Relaxed structures from a DFT study of interstitial F in amorphous In-Ga-Zn oxide (In:Ga:Zn = 1:2:1)

They can include metastable forms and reference structures, such as a clean host or a free molecule. Learned potentials proposed many of the starting structures, and made any amorphous part.

A periodic cell (FGa36In18O99Zn18, charge -1), relaxed in r2SCAN:
172
Lattice="12.8828 0 0 0 12.8828 0 0 0 12.8828" pbc="T T T"
O 11.27 0.172 0.09
O 3.647 5.65 0.363
O 3.334 2.665 0.615
Ga 1.159 9.258 0.61
O 9.356 6.915 0.823
O 12.716 5.281 0.896
Ga 4.586 7.232 0.942
Zn 4.816 1.357 0.975
In 1.702 6.334 1.023
O 10.282 10.126 1.104
In 10.997 8.139 1.211
In 8.244 10.592 1.253
O 8.786 1.949 1.355
Ga 9.363 3.753 1.4
Ga 2.288 12.037 1.418
Ga 6.191 4.808 1.53
O 6.261 6.677 1.464
O 6.819 12.095 1.541
Zn 12.213 1.05 1.57
O 2.378 10.224 1.551
Ga 5.197 11.22 1.624
O 0.245 8.11 1.747
O 3.979 12.599 1.893
O 7.889 4.57 2.142
O 3.145 7.531 2.051
O 0.999 0.126 2.267
Zn 8.054 7.019 2.263
Zn 3.244 3.752 2.399
O 5.213 9.618 2.482
O 5.884 1.732 2.552
Ga 12.5 4.448 2.593
Ga 7.663 1.323 2.722
O 1.708 4.927 2.687
O 10.582 3.971 2.781
O 12.789 2.606 2.863
O 4.933 4.645 2.904
Zn 3.326 9.188 2.948
O 8.039 9.162 2.863
O 11.086 0.421 3.235
O 11.063 8.038 3.347
Ga 1.329 1.59 3.478
Ga 12.824 8.568 3.553
O 2.968 2.315 3.663
Ga 6.408 9.086 3.87
O 0.552 10.245 3.948
Zn 12.574 11.953 3.873
O 8.093 12.794 3.905
Zn 4.602 1.27 3.983
O 8.741 6.52 3.987
In 10.664 2.306 4.076
O 8.413 2.508 4.139
O 12.353 5.46 4.144
O 10.733 10.798 4.092
Zn 8.223 4.489 4.168
Ga 5.138 5.725 4.38
O 5.442 7.566 4.431
Ga 9.814 12.296 4.421
In 9.566 9.129 4.45
In 1.54 5.74 4.612
Zn 10.648 6.175 4.601
O 1.114 7.748 4.728
O 3.393 9.581 4.832
O 0.644 0.653 4.896
O 5.969 10.637 4.909
O 3.549 12.663 4.857
O 6.619 5.09 5.335
O 3.544 5.912 5.391
O 7.665 8.805 5.472
Ga 4.274 11.092 5.453
O 9.991 0.759 5.731
O 5.593 1.747 5.73
In 7.759 1.077 5.755
O 1.411 4.019 5.828
In 1.444 9.585 5.804
O 9.344 4.967 5.933
Ga 2.043 0.177 5.996
O 11.276 2.966 5.963
In 8.087 6.746 6.045
O 10.217 7.736 5.973
In 4.109 7.872 6.124
O 9.01 11.139 6.122
Ga 7.241 10.636 6.258
Zn 6.359 3.512 6.524
O 1.316 11.519 6.594
Ga 12.829 3.591 6.823
In 3.062 3.458 6.907
O 6.692 12.482 6.876
Ga 11.344 1.187 7.038
Ga 4.849 0.576 7.079
O 3.035 1.341 7.097
O 12.686 9.216 7.059
O 7.983 2.626 7.23
Ga 9.718 3.711 7.212
O 2.907 9.066 7.343
O 4.243 11.573 7.255
Ga 11.06 8.453 7.401
O 0.215 1.815 7.455
O 4.856 4.016 7.555
O 5.433 7.228 7.58
O 11.384 12.322 7.66
O 11.93 4.768 7.842
Ga 9.736 11.484 7.79
O 6.84 9.977 7.937
O 8.075 7.1 8.168
In 12.872 10.976 8.179
O 10.348 2.176 8.27
O 10.421 9.894 8.417
Ga 6.662 8.269 8.506
Zn 5.159 5.554 8.615
O 1.95 3.776 8.677
Ga 3.236 10.365 8.67
O 5.391 0.876 8.88
O 9.361 4.407 8.947
O 11.113 7.392 8.919
In 6.23 11.739 8.95
O 8.618 12.388 9.005
Ga 12.136 5.926 9.201
O 1.774 11.38 9.217
In 8.558 1.645 9.257
In 1.179 1.767 9.286
Ga 8.331 5.799 9.465
O 0.982 6.474 9.662
O 6.645 5.135 9.814
Ga 2.243 5.082 9.923
O 4.449 11.046 9.897
Zn 10.745 3.435 9.956
O 3.814 6.049 9.974
O 2.907 8.846 10.019
O 0.087 9.495 10.123
O 5.945 8.371 10.188
O 12.854 0.147 10.289
Ga 4.577 1.594 10.362
O 12.544 2.77 10.393
In 10.913 8.924 10.398
O 2.744 1.324 10.538
Ga 1.282 8.137 10.465
F 8.796 8.97 10.549
Ga 4.227 7.721 10.606
O 7.3 2.228 10.741
O 4.576 3.412 10.688
O 11.543 5.187 10.797
O 6.922 11.112 10.812
Zn 8.855 11.27 10.752
O 10.099 1.719 10.993
Ga 6.416 3.779 11.02
O 10.717 10.9 11.064
In 0.877 11.373 11.088
O 8.768 6.265 11.165
Ga 11.874 1.212 11.41
Zn 3.9 11.951 11.499
O 1.972 4.363 11.603
Ga 5.97 9.643 11.687
O 5.113 0.71 11.959
In 12.79 4.016 12.127
Ga 10.328 5.942 12.125
O 11.246 7.64 12.056
Zn 8.19 7.731 12.192
Ga 3.814 4.071 12.31
O 1.535 7.889 12.306
O 4.664 8.233 12.309
Zn 6.684 12.463 12.327
Zn 2.048 1.564 12.383
O 2.225 12.389 12.455
Zn 9.303 1.062 12.629
O 8.643 12.148 12.555
O 5.023 10.915 12.692
O 0.184 2.016 12.823
O 5.836 4.042 12.796
O 10.283 4.198 12.79
Ga 11.119 11.231 12.809
O 7.326 9.204 12.875
O 0.04 10.592 12.856

A periodic cell (FGa36In18O99Zn18, charge -1), relaxed in HSE06:
172
Lattice="12.8828 0 0 0 12.8828 0 0 0 12.8828" pbc="T T T"
O 11.265 0.173 0.104
O 3.632 5.625 0.377
O 3.336 2.653 0.612
Ga 1.139 9.258 0.612
O 9.351 6.931 0.822
O 12.753 5.263 0.906
Ga 4.582 7.204 0.925
Zn 4.808 1.339 0.975
In 1.707 6.336 1.039
O 10.266 10.127 1.098
In 10.983 8.152 1.209
In 8.234 10.573 1.239
O 8.797 1.964 1.367
Ga 9.379 3.763 1.408
Ga 2.277 12.026 1.398
Ga 6.199 4.808 1.526
O 6.255 6.671 1.466
O 6.806 12.046 1.505
Zn 12.22 1.058 1.578
O 2.35 10.22 1.561
Ga 5.183 11.197 1.598
O 0.222 8.117 1.746
O 3.971 12.577 1.854
O 3.151 7.53 2.033
O 7.893 4.564 2.139
O 1.004 0.125 2.258
Zn 8.052 7.027 2.265
Zn 3.254 3.763 2.406
O 5.897 1.714 2.546
O 5.212 9.629 2.5
Ga 12.523 4.443 2.603
O 1.721 4.941 2.708
Ga 7.681 1.383 2.751
O 10.604 3.954 2.782
O 12.816 2.607 2.866
O 4.951 4.651 2.909
Zn 3.333 9.183 2.938
O 8.035 9.162 2.863
O 11.093 0.445 3.262
O 11.052 8.051 3.339
Ga 1.346 1.58 3.469
O 2.98 2.306 3.647
Ga 12.812 8.569 3.55
Ga 6.415 9.096 3.876
Zn 12.581 11.96 3.882
O 8.097 12.83 3.908
Zn 4.617 1.277 3.99
O 8.749 6.518 3.989
O 0.529 10.239 3.965
In 10.667 2.32 4.092
O 12.361 5.457 4.146
O 10.703 10.813 4.087
O 8.428 2.528 4.16
Zn 8.22 4.507 4.173
Ga 5.146 5.742 4.379
O 5.468 7.577 4.448
In 9.569 9.137 4.443
Ga 9.812 12.319 4.42
In 1.54 5.747 4.624
Zn 10.66 6.187 4.609
O 1.092 7.746 4.725
O 3.398 9.574 4.83
O 3.57 12.643 4.83
O 0.678 0.646 4.89
O 5.984 10.627 4.93
O 6.622 5.104 5.336
O 3.542 5.958 5.357
Ga 4.285 11.08 5.448
O 7.695 8.81 5.474
O 9.988 0.767 5.745
O 5.621 1.727 5.729
In 7.769 1.068 5.774
In 1.451 9.574 5.791
O 1.418 4.057 5.868
O 9.35 4.975 5.944
Ga 2.08 0.153 5.97
O 11.274 2.969 5.974
In 8.114 6.755 6.038
O 10.233 7.755 5.971
In 4.112 7.875 6.12
O 9.011 11.16 6.138
Ga 7.256 10.636 6.271
Zn 6.347 3.508 6.506
O 1.341 11.507 6.576
Ga 12.82 3.608 6.829
In 3.038 3.428 6.942
O 6.704 12.482 6.897
Ga 4.863 0.567 7.077
Ga 11.342 1.205 7.051
O 3.058 1.333 7.056
O 12.7 9.223 7.054
O 7.978 2.625 7.229
Ga 9.681 3.705 7.216
O 4.247 11.58 7.238
O 2.91 9.071 7.327
Ga 11.078 8.462 7.401
O 0.207 1.84 7.475
O 4.832 4.036 7.507
O 5.399 7.242 7.594
O 11.401 12.337 7.657
Ga 9.754 11.496 7.793
O 11.952 4.785 7.858
O 6.835 9.974 7.936
In 12.881 10.985 8.136
O 8.048 7.085 8.154
O 10.333 2.183 8.276
O 10.451 9.91 8.409
Ga 6.65 8.266 8.493
Zn 5.151 5.545 8.606
O 1.955 3.762 8.703
Ga 3.206 10.347 8.671
O 5.371 0.857 8.885
O 9.363 4.421 8.94
O 11.134 7.411 8.92
In 6.193 11.719 8.944
O 8.647 12.394 9.011
Ga 12.14 5.938 9.211
O 1.739 11.354 9.216
In 8.573 1.628 9.277
In 1.144 1.788 9.313
Ga 8.317 5.794 9.459
O 0.985 6.47 9.685
O 6.64 5.122 9.809
Ga 2.241 5.079 9.933
O 4.418 11.043 9.876
Zn 10.739 3.451 9.959
O 3.813 6.034 9.974
O 2.904 8.819 10.007
O 5.938 8.375 10.174
O 0.092 9.482 10.151
O 12.848 0.169 10.313
Ga 4.557 1.577 10.363
O 12.529 2.785 10.411
In 10.928 8.933 10.397
O 2.725 1.327 10.527
Ga 1.285 8.13 10.486
F 8.814 8.973 10.537
Ga 4.231 7.707 10.587
O 7.305 2.235 10.722
O 4.577 3.389 10.699
Zn 8.849 11.274 10.743
O 11.549 5.199 10.806
O 6.903 11.108 10.796
O 10.095 1.732 11.011
Ga 6.408 3.77 11.016
O 10.718 10.896 11.07
In 0.833 11.372 11.078
O 8.768 6.262 11.152
Ga 11.863 1.227 11.43
Zn 3.888 11.932 11.498
O 1.972 4.349 11.602
Ga 5.968 9.625 11.676
O 5.103 0.688 11.949
In 12.795 4.026 12.13
Ga 10.324 5.952 12.115
O 11.224 7.652 12.061
Zn 8.201 7.728 12.186
Ga 3.81 4.055 12.313
O 1.533 7.888 12.324
O 4.681 8.188 12.29
Zn 6.674 12.434 12.319
Zn 2.039 1.555 12.379
O 2.202 12.368 12.436
O 8.641 12.141 12.544
Zn 9.305 1.048 12.651
O 4.992 10.868 12.674
O 0.174 2.027 12.821
O 5.838 4.055 12.789
O 10.292 4.228 12.806
Ga 11.108 11.235 12.811
O 7.327 9.202 12.856
O 0.027 10.593 12.854
